Relaxed structures from a DFT study of atomic C adsorbed on Rh(211) precovered with 19.7 O per nm²

They can include metastable forms and reference structures, such as a clean host or a free molecule. Learned potentials proposed many of the starting structures, and made any amorphous part.

A slab (O21Rh72), relaxed in rev-vdW-DF2 with the first 36 atoms held:
93
Lattice="10.4379 0 0 -2.0876 10.227 0 0 0 25" pbc="T T F"
Rh 9.394 0.852 6
Rh 7.307 2.557 6
Rh 5.219 4.261 6
Rh 3.131 5.966 6
Rh 1.044 7.67 6
Rh -1.044 9.375 6
Rh 3.479 0 6.778
Rh 1.392 1.704 6.778
Rh -0.696 3.409 6.778
Rh 7.654 5.114 6.778
Rh 5.567 6.818 6.778
Rh 3.479 8.523 6.778
Rh 5.915 0.852 7.556
Rh 3.827 2.557 7.556
Rh 1.74 4.261 7.556
Rh -0.348 5.966 7.556
Rh 8.002 7.67 7.556
Rh 5.915 9.375 7.556
Rh 0 0 8.334
Rh 8.35 1.704 8.334
Rh 6.263 3.409 8.334
Rh 4.175 5.114 8.334
Rh 2.088 6.818 8.334
Rh 0 8.523 8.334
Rh 2.436 0.852 9.112
Rh 0.348 2.557 9.112
Rh 8.698 4.261 9.112
Rh 6.611 5.966 9.112
Rh 4.523 7.67 9.112
Rh 2.436 9.375 9.112
Rh 6.959 0 9.89
Rh 4.871 1.704 9.89
Rh 2.783 3.409 9.89
Rh 0.696 5.114 9.89
Rh -1.392 6.818 9.89
Rh 6.959 8.523 9.89
Rh 9.404 0.863 10.641
Rh 3.14 5.977 10.641
Rh 1.049 7.671 10.639
Rh -1.044 9.38 10.639
Rh 7.314 2.563 10.655
Rh 5.223 4.269 10.655
Rh 3.488 0.011 11.411
Rh 1.389 1.726 11.434
Rh -0.695 3.42 11.436
Rh 7.66 5.12 11.441
Rh 5.578 6.821 11.436
Rh 3.501 8.524 11.434
Rh 1.76 4.286 12.144
Rh 5.935 9.4 12.143
Rh 5.948 0.894 12.157
Rh 3.861 2.598 12.157
Rh -0.333 5.986 12.174
Rh 8.019 7.689 12.174
Rh -0.006 8.515 12.949
Rh 10.434 -0.001 12.956
Rh 8.369 1.698 13.009
Rh 6.283 3.434 12.997
Rh 4.165 5.131 13.009
Rh 2.088 6.814 12.956
Rh 2.38 0.764 14.009
Rh 2.36 9.302 14.009
O 5.655 0.605 14.111
O 3.637 2.252 14.111
O 1.582 3.886 14.073
O 5.58 9.146 14.073
Rh 0.294 2.361 14.227
O -0.454 5.696 14.165
O 7.759 7.513 14.165
Rh 4.343 7.578 14.227
Rh 8.647 4.14 14.254
Rh 6.502 5.892 14.254
O 7.401 2.663 14.439
O 5.303 4.375 14.439
O 1.159 7.83 14.414
O -0.91 9.519 14.414
O 9.482 0.87 14.483
O 3.131 6.056 14.483
O -0.443 3.579 15.608
O 7.892 5.404 15.592
Rh -1.307 6.922 15.593
O 5.683 7.099 15.608
Rh 4.429 1.163 15.723
Rh 2.537 2.971 15.688
Rh 0.895 5.043 15.655
Rh 6.851 8.704 15.655
Rh 4.492 9.898 15.688
O 0.086 6.349 16.732
O 8.291 8.172 16.732
O 1.964 4.208 16.977
O 5.818 9.584 16.977
O 5.451 0.339 17.057
O 3.417 1.999 17.057

A slab (O21Rh72), relaxed in rev-vdW-DF2 with the first 36 atoms held:
93
Lattice="10.4379 0 0 -2.0876 10.227 0 0 0 25" pbc="T T F"
Rh 9.394 0.852 6
Rh 7.307 2.557 6
Rh 5.219 4.261 6
Rh 3.131 5.966 6
Rh 1.044 7.67 6
Rh -1.044 9.375 6
Rh 3.479 0 6.778
Rh 1.392 1.704 6.778
Rh -0.696 3.409 6.778
Rh 7.654 5.114 6.778
Rh 5.567 6.818 6.778
Rh 3.479 8.523 6.778
Rh 5.915 0.852 7.556
Rh 3.827 2.557 7.556
Rh 1.74 4.261 7.556
Rh -0.348 5.966 7.556
Rh 8.002 7.67 7.556
Rh 5.915 9.375 7.556
Rh 0 0 8.334
Rh 8.35 1.704 8.334
Rh 6.263 3.409 8.334
Rh 4.175 5.114 8.334
Rh 2.088 6.818 8.334
Rh 0 8.523 8.334
Rh 2.436 0.852 9.112
Rh 0.348 2.557 9.112
Rh 8.698 4.261 9.112
Rh 6.611 5.966 9.112
Rh 4.523 7.67 9.112
Rh 2.436 9.375 9.112
Rh 6.959 0 9.89
Rh 4.871 1.704 9.89
Rh 2.783 3.409 9.89
Rh 0.696 5.114 9.89
Rh -1.392 6.818 9.89
Rh 6.959 8.523 9.89
Rh 9.405 0.862 10.644
Rh 7.317 2.569 10.645
Rh 5.227 4.266 10.642
Rh 3.137 5.973 10.643
Rh 1.054 7.677 10.64
Rh -1.037 9.383 10.647
Rh 3.487 0.01 11.425
Rh -0.688 3.418 11.429
Rh 5.577 6.828 11.422
Rh 1.402 1.715 11.469
Rh 7.661 5.123 11.469
Rh 3.485 8.529 11.469
Rh 5.934 0.878 12.143
Rh -0.336 5.996 12.147
Rh 5.939 9.406 12.146
Rh 3.846 2.591 12.161
Rh 1.763 4.28 12.163
Rh 8.026 7.701 12.163
Rh 2.076 6.802 12.947
Rh 0.003 0.005 12.957
Rh 8.347 1.693 13
Rh 6.26 3.405 12.952
Rh 4.182 5.11 12.991
Rh 0.004 8.512 12.995
O 5.698 0.516 14.069
O 3.644 2.272 14.128
O 1.486 4.006 14.133
O -0.647 5.681 14.068
O 7.763 7.45 14.142
Rh 4.393 7.564 14.15
O 5.646 9.109 14.075
Rh 2.334 0.762 14.184
Rh 0.276 2.417 14.22
Rh 8.547 4.138 14.182
Rh 6.556 5.85 14.198
Rh 2.354 9.203 14.182
O 7.327 2.632 14.449
O 5.333 4.352 14.434
O 3.183 6.062 14.425
O -0.972 9.495 14.428
O 9.49 0.91 14.455
O 1.123 7.703 14.452
O 3.64 0.159 15.567
Rh 2.556 3.12 15.605
O -0.584 3.585 15.583
Rh 8.845 6.582 15.63
O 5.686 7.011 15.562
Rh 4.953 1.642 15.687
Rh 0.606 5.169 15.707
Rh 6.869 8.591 15.711
Rh 4.71 10.025 15.661
O 3.923 2.721 16.824
O 1.89 4.388 16.813
O 8.173 7.87 16.835
O 6.076 0.935 16.997
O -0.367 6.12 16.987
O 5.947 9.547 17.021

A slab (O21Rh72), relaxed in rev-vdW-DF2 with the first 36 atoms held:
93
Lattice="10.4379 0 0 -2.0876 10.227 0 0 0 25" pbc="T T F"
Rh 9.394 0.852 6
Rh 7.307 2.557 6
Rh 5.219 4.261 6
Rh 3.131 5.966 6
Rh 1.044 7.67 6
Rh -1.044 9.375 6
Rh 3.479 0 6.778
Rh 1.392 1.704 6.778
Rh -0.696 3.409 6.778
Rh 7.654 5.114 6.778
Rh 5.567 6.818 6.778
Rh 3.479 8.523 6.778
Rh 5.915 0.852 7.556
Rh 3.827 2.557 7.556
Rh 1.74 4.261 7.556
Rh -0.348 5.966 7.556
Rh 8.002 7.67 7.556
Rh 5.915 9.375 7.556
Rh 0 0 8.334
Rh 8.35 1.704 8.334
Rh 6.263 3.409 8.334
Rh 4.175 5.114 8.334
Rh 2.088 6.818 8.334
Rh 0 8.523 8.334
Rh 2.436 0.852 9.112
Rh 0.348 2.557 9.112
Rh 8.698 4.261 9.112
Rh 6.611 5.966 9.112
Rh 4.523 7.67 9.112
Rh 2.436 9.375 9.112
Rh 6.959 0 9.89
Rh 4.871 1.704 9.89
Rh 2.783 3.409 9.89
Rh 0.696 5.114 9.89
Rh -1.392 6.818 9.89
Rh 6.959 8.523 9.89
Rh 9.397 0.851 10.638
Rh 7.313 2.563 10.644
Rh 5.229 4.272 10.636
Rh 3.142 5.971 10.648
Rh 1.055 7.675 10.641
Rh -1.029 9.382 10.652
Rh 3.49 0.005 11.437
Rh 1.416 1.697 11.425
Rh -0.7 3.431 11.43
Rh 7.653 5.133 11.431
Rh 5.581 6.823 11.436
Rh 3.493 8.541 11.451
Rh 3.839 2.592 12.148
Rh 5.934 0.869 12.167
Rh 1.758 4.293 12.159
Rh -0.317 6.002 12.16
Rh 7.999 7.683 12.188
Rh 5.929 9.406 12.171
Rh 2.124 6.848 12.924
Rh 8.362 1.706 12.964
Rh 6.244 3.405 12.969
Rh 4.202 5.094 12.99
Rh -0.011 8.5 12.994
Rh 8.34 10.222 12.966
Rh 0.297 2.55 13.945
O 5.602 0.648 14.142
O 3.441 2.309 14.062
O 1.419 4.157 14.127
Rh 8.675 4.171 14.083
O -0.539 5.733 14.098
O 7.775 7.303 14.137
Rh 2.27 0.716 14.158
Rh 4.432 7.622 14.156
O 5.736 9.14 14.16
Rh 6.482 5.76 14.34
Rh 2.361 9.252 14.304
O 9.572 1.064 14.419
O 7.441 2.701 14.395
O 3.233 6.11 14.412
O -1.02 9.429 14.449
O 5.25 4.242 14.497
O 1.154 7.675 14.479
O 3.56 0.228 15.601
Rh 2.376 3.21 15.585
O 7.948 5.226 15.614
Rh 0.921 5.69 15.572
O 5.672 7.067 15.615
Rh 4.623 10.033 15.596
Rh 4.673 1.88 15.685
Rh 7.043 8.489 15.707
Rh -1.364 6.851 15.833
O 6.021 1.13 16.734
O 1.251 4.264 16.717
O 5.995 9.633 16.794
O 3.591 2.776 16.95
O 0.161 6.801 16.913
O 8.185 7.966 17.094

A slab (CO21Rh72), relaxed in rev-vdW-DF2 with the first 36 atoms held:
94
Lattice="10.4379 0 0 -2.0876 10.227 0 0 0 25" pbc="T T F"
Rh 9.394 0.852 6
Rh 7.307 2.557 6
Rh 5.219 4.261 6
Rh 3.131 5.966 6
Rh 1.044 7.67 6
Rh -1.044 9.375 6
Rh 3.479 0 6.778
Rh 1.392 1.704 6.778
Rh -0.696 3.409 6.778
Rh 7.654 5.114 6.778
Rh 5.567 6.818 6.778
Rh 3.479 8.523 6.778
Rh 5.915 0.852 7.556
Rh 3.827 2.557 7.556
Rh 1.74 4.261 7.556
Rh -0.348 5.966 7.556
Rh 8.002 7.67 7.556
Rh 5.915 9.375 7.556
Rh 0 0 8.334
Rh 8.35 1.704 8.334
Rh 6.263 3.409 8.334
Rh 4.175 5.114 8.334
Rh 2.088 6.818 8.334
Rh 0 8.523 8.334
Rh 2.436 0.852 9.112
Rh 0.348 2.557 9.112
Rh 8.698 4.261 9.112
Rh 6.611 5.966 9.112
Rh 4.523 7.67 9.112
Rh 2.436 9.375 9.112
Rh 6.959 0 9.89
Rh 4.871 1.704 9.89
Rh 2.783 3.409 9.89
Rh 0.696 5.114 9.89
Rh -1.392 6.818 9.89
Rh 6.959 8.523 9.89
Rh -1.039 9.385 10.634
Rh 9.383 0.863 10.663
Rh 7.298 2.568 10.663
Rh 5.228 4.267 10.679
Rh 3.143 5.963 10.672
Rh 1.055 7.68 10.656
Rh 1.369 1.723 11.421
Rh 9.722 3.43 11.425
Rh 7.66 5.13 11.442
Rh 3.515 8.499 11.415
Rh 1.382 10.221 11.433
Rh 5.583 6.817 11.468
Rh 8.035 7.7 12.147
Rh 5.963 0.841 12.223
Rh 3.807 2.615 12.223
Rh 1.754 4.271 12.184
Rh -0.312 5.987 12.155
Rh 5.912 9.381 12.207
Rh 6.266 3.426 12.941
Rh -2.065 10.204 12.946
Rh 8.304 1.676 12.998
Rh 4.159 5.105 13.045
Rh 2.101 6.802 13.013
Rh -0.01 8.534 12.989
C 4.185 0.925 13.124
Rh 0.367 2.402 13.932
Rh 2.445 9.395 13.902
O 1.816 3.728 14.086
O -0.3 5.586 14.121
O 7.886 7.435 14.108
Rh 2.509 0.947 14.163
Rh 8.717 4.135 14.224
O 5.605 9.188 14.188
Rh 6.594 5.895 14.256
Rh 4.386 7.567 14.327
O 9.527 0.978 14.39
O 1.176 7.869 14.422
O -0.871 9.623 14.433
O 7.351 2.731 14.523
O 5.4 4.362 14.533
O 3.171 6.033 14.517
O -0.337 3.44 15.493
Rh -1.099 6.894 15.512
O 3.46 8.968 15.534
Rh 1.042 4.839 15.61
O 8.03 5.406 15.584
O 5.85 7.142 15.635
Rh 7.089 8.671 15.555
Rh 6.81 0.161 15.73
Rh 5.848 2.98 16.004
O 2.872 0.98 16.093
Rh 3.177 2.678 16.578
O 0.276 6.218 16.62
O 8.5 8.112 16.69
O 6.189 9.797 16.755
O 6.578 1.584 16.916
O 1.84 3.842 17.006
O 4.602 3.737 17.109

A slab (CO21Rh72), relaxed in rev-vdW-DF2 with the first 36 atoms held:
94
Lattice="10.4379 0 0 -2.0876 10.227 0 0 0 25" pbc="T T F"
Rh 9.394 0.852 6
Rh 7.307 2.557 6
Rh 5.219 4.261 6
Rh 3.131 5.966 6
Rh 1.044 7.67 6
Rh -1.044 9.375 6
Rh 3.479 0 6.778
Rh 1.392 1.704 6.778
Rh -0.696 3.409 6.778
Rh 7.654 5.114 6.778
Rh 5.567 6.818 6.778
Rh 3.479 8.523 6.778
Rh 5.915 0.852 7.556
Rh 3.827 2.557 7.556
Rh 1.74 4.261 7.556
Rh -0.348 5.966 7.556
Rh 8.002 7.67 7.556
Rh 5.915 9.375 7.556
Rh 0 0 8.334
Rh 8.35 1.704 8.334
Rh 6.263 3.409 8.334
Rh 4.175 5.114 8.334
Rh 2.088 6.818 8.334
Rh 0 8.523 8.334
Rh 2.436 0.852 9.112
Rh 0.348 2.557 9.112
Rh 8.698 4.261 9.112
Rh 6.611 5.966 9.112
Rh 4.523 7.67 9.112
Rh 2.436 9.375 9.112
Rh 6.959 0 9.89
Rh 4.871 1.704 9.89
Rh 2.783 3.409 9.89
Rh 0.696 5.114 9.89
Rh -1.392 6.818 9.89
Rh 6.959 8.523 9.89
Rh 9.399 0.866 10.646
Rh 3.143 5.973 10.647
Rh 1.051 7.68 10.637
Rh -1.036 9.383 10.637
Rh 7.303 2.558 10.669
Rh 5.222 4.258 10.67
Rh 1.386 1.732 11.403
Rh 3.507 8.522 11.403
Rh 1.385 10.219 11.419
Rh -0.695 3.42 11.455
Rh 7.653 5.111 11.457
Rh 5.577 6.821 11.455
Rh 1.783 4.278 12.153
Rh -0.327 5.989 12.152
Rh 8.022 7.696 12.153
Rh 5.923 9.42 12.151
Rh 5.893 0.834 12.268
Rh 3.814 2.533 12.264
Rh 0.023 0.011 12.964
Rh 8.323 1.7 12.989
Rh 6.254 3.398 13.037
Rh 4.176 5.087 12.991
Rh 2.094 6.843 12.967
Rh 0.008 8.532 12.955
C 4.532 1.293 13.696
Rh 2.508 0.884 13.958
Rh 2.448 9.454 13.96
O 1.577 3.969 14.093
O -0.544 5.689 14.096
O 7.785 7.424 14.102
O 5.656 9.163 14.092
Rh 0.271 2.43 14.202
Rh 4.413 7.571 14.204
Rh 8.61 4.119 14.274
Rh 6.494 5.855 14.269
O 9.486 0.934 14.429
O 3.195 6.072 14.432
O 1.206 7.889 14.407
O -0.861 9.582 14.404
O 7.386 2.61 14.496
O 5.263 4.355 14.492
O 1.717 1.862 15.492
O 3.567 8.876 15.492
Rh 6.863 0.145 15.554
Rh 4.628 1.428 15.643
Rh 2.92 3.359 15.58
O -0.412 3.675 15.62
Rh 0.827 5.202 15.616
O 7.89 5.402 15.629
Rh -1.296 6.92 15.63
O 5.776 7.154 15.616
Rh 7.018 8.677 15.601
O 2.184 4.659 16.785
O 0.054 6.412 16.844
O 8.364 8.16 16.82
O 6.198 9.899 16.754
O 6.066 1.197 16.862
O 4.125 2.79 16.873

A slab (CO21Rh72), relaxed in rev-vdW-DF2 with the first 36 atoms held:
94
Lattice="10.4379 0 0 -2.0876 10.227 0 0 0 25" pbc="T T F"
Rh 9.394 0.852 6
Rh 7.307 2.557 6
Rh 5.219 4.261 6
Rh 3.131 5.966 6
Rh 1.044 7.67 6
Rh -1.044 9.375 6
Rh 3.479 0 6.778
Rh 1.392 1.704 6.778
Rh -0.696 3.409 6.778
Rh 7.654 5.114 6.778
Rh 5.567 6.818 6.778
Rh 3.479 8.523 6.778
Rh 5.915 0.852 7.556
Rh 3.827 2.557 7.556
Rh 1.74 4.261 7.556
Rh -0.348 5.966 7.556
Rh 8.002 7.67 7.556
Rh 5.915 9.375 7.556
Rh 0 0 8.334
Rh 8.35 1.704 8.334
Rh 6.263 3.409 8.334
Rh 4.175 5.114 8.334
Rh 2.088 6.818 8.334
Rh 0 8.523 8.334
Rh 2.436 0.852 9.112
Rh 0.348 2.557 9.112
Rh 8.698 4.261 9.112
Rh 6.611 5.966 9.112
Rh 4.523 7.67 9.112
Rh 2.436 9.375 9.112
Rh 6.959 0 9.89
Rh 4.871 1.704 9.89
Rh 2.783 3.409 9.89
Rh 0.696 5.114 9.89
Rh -1.392 6.818 9.89
Rh 6.959 8.523 9.89
Rh 9.39 0.878 10.621
Rh 7.306 2.578 10.62
Rh 1.064 7.674 10.62
Rh -1.018 9.376 10.621
Rh 5.227 4.27 10.676
Rh 3.138 5.975 10.676
Rh 3.489 0.001 11.425
Rh -0.696 3.419 11.426
Rh 1.391 1.703 11.46
Rh 7.659 5.114 11.464
Rh 5.569 6.82 11.452
Rh 3.479 8.527 11.464
Rh 8.049 7.667 12.123
Rh 5.903 9.42 12.122
Rh 5.906 0.869 12.152
Rh 3.833 2.576 12.196
Rh 1.757 4.271 12.195
Rh -0.33 5.96 12.152
Rh 8.354 1.738 12.897
Rh 0.031 8.531 12.896
Rh 8.289 10.152 12.86
Rh 6.295 3.384 13.023
Rh 4.205 5.151 13.031
Rh 2.056 6.845 13.023
Rh 2.246 0.72 13.999
Rh 0.258 2.346 13.999
O 5.491 0.583 14.066
O -0.533 5.502 14.068
O 7.971 7.504 14.098
O 5.755 9.315 14.098
O 3.515 2.332 14.164
O 1.577 3.917 14.163
Rh 6.623 5.957 14.257
Rh 4.512 7.684 14.256
Rh 8.589 4.003 14.353
O 5.411 4.448 14.446
O 3.276 6.194 14.445
Rh 2.203 9.216 14.354
O 7.407 2.415 14.538
O 0.886 7.741 14.536
C 0.377 0.464 14.639
Rh 7.512 9.205 15.266
Rh 6.971 0.354 15.475
Rh -1.057 6.904 15.48
O 5.876 7.199 15.519
O 3.406 0.266 15.599
O -0.421 3.391 15.599
O 7.978 5.477 15.645
O 3.772 8.916 15.644
Rh 2.804 3.44 15.713
Rh 4.745 1.726 15.777
Rh 0.736 5 15.778
O 8.591 0.053 16.453
O -1.674 8.432 16.456
O 6.162 1.322 16.91
O 0.056 6.305 16.913
O 4.034 2.917 17.043
O 2.046 4.54 17.044

A slab (CO21Rh72), relaxed in rev-vdW-DF2 with the first 36 atoms held:
94
Lattice="10.4379 0 0 -2.0876 10.227 0 0 0 25" pbc="T T F"
Rh 9.394 0.852 6
Rh 7.307 2.557 6
Rh 5.219 4.261 6
Rh 3.131 5.966 6
Rh 1.044 7.67 6
Rh -1.044 9.375 6
Rh 3.479 0 6.778
Rh 1.392 1.704 6.778
Rh -0.696 3.409 6.778
Rh 7.654 5.114 6.778
Rh 5.567 6.818 6.778
Rh 3.479 8.523 6.778
Rh 5.915 0.852 7.556
Rh 3.827 2.557 7.556
Rh 1.74 4.261 7.556
Rh -0.348 5.966 7.556
Rh 8.002 7.67 7.556
Rh 5.915 9.375 7.556
Rh 0 0 8.334
Rh 8.35 1.704 8.334
Rh 6.263 3.409 8.334
Rh 4.175 5.114 8.334
Rh 2.088 6.818 8.334
Rh 0 8.523 8.334
Rh 2.436 0.852 9.112
Rh 0.348 2.557 9.112
Rh 8.698 4.261 9.112
Rh 6.611 5.966 9.112
Rh 4.523 7.67 9.112
Rh 2.436 9.375 9.112
Rh 6.959 0 9.89
Rh 4.871 1.704 9.89
Rh 2.783 3.409 9.89
Rh 0.696 5.114 9.89
Rh -1.392 6.818 9.89
Rh 6.959 8.523 9.89
Rh 9.385 0.85 10.647
Rh 5.224 4.265 10.629
Rh 3.142 5.98 10.636
Rh 1.052 7.679 10.633
Rh -1.034 9.386 10.638
Rh 7.304 2.557 10.657
Rh 3.487 0.029 11.421
Rh 1.386 1.726 11.422
Rh -0.698 3.417 11.447
Rh 7.67 5.121 11.439
Rh 5.594 6.816 11.419
Rh 3.507 8.53 11.415
Rh 3.858 2.587 12.173
Rh 1.754 4.278 12.158
Rh -0.323 5.992 12.165
Rh 8.02 7.693 12.16
Rh 5.917 9.381 12.246
Rh 5.924 0.837 12.333
Rh 6.254 3.445 12.898
Rh 2.074 6.823 12.95
Rh 0.005 8.508 12.944
Rh 8.38 1.688 12.962
Rh 4.169 5.118 12.96
Rh 8.341 10.22 12.978
Rh 2.458 9.41 13.853
Rh 2.466 0.735 14
Rh 4.417 7.649 14.013
O 3.782 2.251 14.136
O 1.602 3.934 14.106
O 7.715 7.454 14.103
Rh 0.28 2.409 14.24
Rh 8.666 4.217 14.247
O -0.492 5.785 14.17
Rh 6.51 5.842 14.249
C 5.721 0.59 14.321
O 5.624 9.212 14.278
O 7.397 2.725 14.371
O 3.226 6.128 14.402
O 1.255 7.935 14.412
O -0.886 9.507 14.401
O 9.477 0.934 14.451
O 5.281 4.335 14.491
O 1.711 1.772 15.517
Rh 5.561 2.261 15.486
O 5.588 7.047 15.519
O -0.41 3.683 15.615
Rh 0.882 5.164 15.619
O 7.889 5.43 15.627
Rh -1.356 7.014 15.632
Rh 2.899 3.301 15.679
Rh 6.968 0.269 15.827
Rh 6.901 8.47 15.79
O 4.169 2.376 16.737
O 0.095 6.476 16.715
O 6.894 1.845 16.814
O 2.154 4.516 16.887
O 8.234 8.037 17.012
O 5.682 9.254 17.001

A slab (CO21Rh72), relaxed in rev-vdW-DF2 with the first 36 atoms held:
94
Lattice="10.4379 0 0 -2.0876 10.227 0 0 0 25" pbc="T T F"
Rh 9.394 0.852 6
Rh 7.307 2.557 6
Rh 5.219 4.261 6
Rh 3.131 5.966 6
Rh 1.044 7.67 6
Rh -1.044 9.375 6
Rh 3.479 0 6.778
Rh 1.392 1.704 6.778
Rh -0.696 3.409 6.778
Rh 7.654 5.114 6.778
Rh 5.567 6.818 6.778
Rh 3.479 8.523 6.778
Rh 5.915 0.852 7.556
Rh 3.827 2.557 7.556
Rh 1.74 4.261 7.556
Rh -0.348 5.966 7.556
Rh 8.002 7.67 7.556
Rh 5.915 9.375 7.556
Rh 0 0 8.334
Rh 8.35 1.704 8.334
Rh 6.263 3.409 8.334
Rh 4.175 5.114 8.334
Rh 2.088 6.818 8.334
Rh 0 8.523 8.334
Rh 2.436 0.852 9.112
Rh 0.348 2.557 9.112
Rh 8.698 4.261 9.112
Rh 6.611 5.966 9.112
Rh 4.523 7.67 9.112
Rh 2.436 9.375 9.112
Rh 6.959 0 9.89
Rh 4.871 1.704 9.89
Rh 2.783 3.409 9.89
Rh 0.696 5.114 9.89
Rh -1.392 6.818 9.89
Rh 6.959 8.523 9.89
Rh 7.308 2.563 10.636
Rh 5.228 4.275 10.645
Rh 1.056 7.688 10.648
Rh -1.041 9.381 10.639
Rh 9.393 0.858 10.658
Rh 3.129 5.974 10.664
Rh 3.482 0.006 11.426
Rh 9.732 3.417 11.423
Rh 7.668 5.112 11.447
Rh 5.576 6.814 11.433
Rh 3.475 8.529 11.442
Rh 1.398 1.697 11.465
Rh 3.868 2.595 12.147
Rh -0.323 6.005 12.149
Rh 8.022 7.671 12.149
Rh 5.906 0.864 12.15
Rh 1.781 4.3 12.174
Rh 5.857 9.298 12.241
Rh 10.359 0.007 12.985
Rh 8.34 1.628 13.017
Rh 6.285 3.389 12.977
Rh 4.231 5.15 12.986
Rh 2.068 6.878 13.002
Rh -0.033 8.568 12.993
Rh 0.312 2.534 13.746
C 6.469 10.023 13.956
O 5.624 0.604 14.116
Rh 2.28 0.876 14.11
O 3.584 2.38 14.081
O -0.471 5.537 14.063
O 7.923 7.381 14.125
Rh 4.572 7.758 14.143
O 1.644 3.997 14.163
Rh 8.626 4.041 14.24
Rh 6.607 5.834 14.237
Rh 2.241 9.278 14.3
O 5.344 4.366 14.446
O 3.328 6.226 14.369
O 7.356 2.594 14.489
O 1.011 7.756 14.504
O -0.988 9.6 14.46
Rh 7.09 0.04 15.526
O -0.39 3.314 15.454
Rh -1.112 6.795 15.546
O 5.838 7.164 15.524
Rh 7.061 8.68 15.541
O 3.53 0.365 15.589
Rh 4.853 1.843 15.633
O 7.969 5.352 15.626
O 3.714 8.8 15.56
Rh 2.782 3.351 15.702
Rh 0.718 4.955 15.795
O 8.469 8.071 16.648
O 6.196 1.196 16.759
O 6.311 9.84 16.813
O 4.088 2.904 16.989
O 0.03 6.217 16.969
O 1.973 4.369 17.076

A slab (O21Rh72), relaxed in rev-vdW-DF2 with the first 36 atoms held:
93
Lattice="10.4379 0 0 -2.0876 10.227 0 0 0 25" pbc="T T F"
Rh 9.394 0.852 6
Rh 7.307 2.557 6
Rh 5.219 4.261 6
Rh 3.131 5.966 6
Rh 1.044 7.67 6
Rh -1.044 9.375 6
Rh 3.479 0 6.778
Rh 1.392 1.704 6.778
Rh -0.696 3.409 6.778
Rh 7.654 5.114 6.778
Rh 5.567 6.818 6.778
Rh 3.479 8.523 6.778
Rh 5.915 0.852 7.556
Rh 3.827 2.557 7.556
Rh 1.74 4.261 7.556
Rh -0.348 5.966 7.556
Rh 8.002 7.67 7.556
Rh 5.915 9.375 7.556
Rh 0 0 8.334
Rh 8.35 1.704 8.334
Rh 6.263 3.409 8.334
Rh 4.175 5.114 8.334
Rh 2.088 6.818 8.334
Rh 0 8.523 8.334
Rh 2.436 0.852 9.112
Rh 0.348 2.557 9.112
Rh 8.698 4.261 9.112
Rh 6.611 5.966 9.112
Rh 4.523 7.67 9.112
Rh 2.436 9.375 9.112
Rh 6.959 0 9.89
Rh 4.871 1.704 9.89
Rh 2.783 3.409 9.89
Rh 0.696 5.114 9.89
Rh -1.392 6.818 9.89
Rh 6.959 8.523 9.89
Rh 9.403 0.875 10.637
Rh 3.15 5.978 10.642
Rh 1.048 7.674 10.638
Rh -1.04 9.384 10.624
Rh 7.298 2.559 10.669
Rh 5.218 4.258 10.676
Rh 3.492 0.011 11.423
Rh 1.402 1.732 11.41
Rh 3.501 8.541 11.411
Rh 9.737 3.414 11.462
Rh 7.641 5.092 11.483
Rh 5.574 6.811 11.454
Rh 1.782 4.29 12.124
Rh 8.033 7.686 12.149
Rh 5.934 9.391 12.11
Rh -0.321 5.999 12.173
Rh 5.883 0.828 12.25
Rh 3.812 2.5 12.276
Rh 0.006 8.545 12.924
Rh 8.301 1.658 12.975
Rh 4.141 5.088 13.009
Rh 2.106 6.855 12.965
Rh -2.078 10.219 12.954
Rh 6.199 3.366 13.054
Rh 2.467 0.855 13.85
Rh 2.445 9.491 13.889
O 1.517 3.956 14.025
O 5.727 9 14.022
O 7.815 7.412 14.084
Rh 0.225 2.422 14.165
Rh 8.715 4.246 14.164
O -0.423 5.818 14.188
Rh 6.525 5.871 14.224
Rh 4.378 7.525 14.259
O 9.471 0.914 14.424
O 7.506 2.767 14.417
O 1.227 7.954 14.363
O -0.885 9.534 14.395
O 5.281 4.405 14.495
O 3.115 6.046 14.491
Rh 4.747 1.756 14.856
Rh 6.944 0.23 15.139
O 1.684 1.782 15.394
O 3.583 9.005 15.394
Rh 2.793 3.346 15.517
O -0.42 3.696 15.584
Rh 0.937 5.143 15.619
O 7.927 5.408 15.583
O 5.774 7.095 15.627
Rh 7.025 8.608 15.63
Rh -1.336 6.976 15.667
O 6.083 1.464 16.174
O 4.04 2.443 16.513
O 6.098 9.939 16.545
O 0.151 6.473 16.709
O 2.191 4.523 16.895
O 8.303 8.134 16.938
